DyY2PdIn5 (Amm2)

DyY2PdIn5 was built from Y3PdIn5 (P-62m; itself a constructed crystal) by replacing 33.3% of the Y by Dy in an ordered pattern.

Structure relaxed by PBEsol in the program VASP. Also run on that structure: the hybrid HSE06 (our DFT code). Relaxed separately: the machine-learned potential MACE-MPA-0.

Computing times, on virtual CPUs of a shared AMD EPYC server
Method | k-points | One run
PBEsol (VASP) | 5×5×7 | not given
r2SCAN (our DFT code) | 5×5×7 | 2 min on 8 CPUs
HSE06 (our DFT code) | 5×5×7 | 26 min on 16 CPUs
MACE-MPA-0 | n/a | under 1 s on 1 CPU
PBEsol+DMFT (w2dynamics) | 8×6×6 | not given
One run is the wall time to compute the 9-atom cell from scratch, at fixed geometry with those k-points, plus any analysis of its bands, orbitals and charges, which differs between methods. DMFT's k-points and times are for primitive cells, which can have fewer atoms, and one run covers its bands and all the iterations of its loop.

PBEsol: Without U the 4f levels lie too near the Fermi level. HSE06: An open 4f shell can settle in one of several states, which need not be the lowest. HSE06 tends to make a metal's bands too wide and its moments too large, so a GGA is often nearer to measurement. The density of states is a broadened average over interpolated bands, and can be 20% or more from the value at the Fermi level itself. The spins were started parallel, and another order may lie lower.

The crystal is orthorhombic (Amm2). Its primitive cell in fractional coordinates:
a, b, c = 7.404, 7.394, 4.449 Å; α, β, γ = 90°, 90°, 119.95°
Dy 0 0.595 0
Y 0.5967 0.9992 0
Y 0.4033 0.4024 0
Pd 0 0.0029 0
In 0.6644 0.3321 0.5
In 0.3356 0.6677 0.5
In 0 0.2398 0.5
In 0.2387 0.9999 0.5
In 0.7613 0.7611 0.5

Property | Method and value
Formation energy (eV/atom) | PBEsol gives −0.645, MACE-MPA-0 gives −0.575
Spin moment per atom (μB) | PBEsol gives 0.51, HSE06 gives 0.57
Volume per atom (Å³) | PBEsol gives 23.45, MACE-MPA-0 gives 24.57
Bulk modulus (GPa) | MACE-MPA-0 gives 61
Density of states within 0.4 eV of E_F (states/eV per atom) | PBEsol gives 0.87, HSE06 gives 0.25

It has no band gap in PBEsol, and the states at the Fermi level are mainly Dy f. It has none in HSE06 either. PBEsol+U in our DFT code has no result, as its electronic state failed the program's own checks. OFR2 in the program VASP has no result, as it failed a test of convergence. Dynamical mean-field theory (PBEsol+DMFT in w2dynamics; U = 5.1 eV and J = 0.7 eV on Pd d; no 4f states) describes the paramagnet at 600 K. Such results depend on U and J. The paramagnet is a Fermi liquid. It has a mass enhancement of 1.0 and no large unscreened d moment.

At 0 K, MACE-MPA-0 finds no imaginary vibration in a supercell of 18 atoms.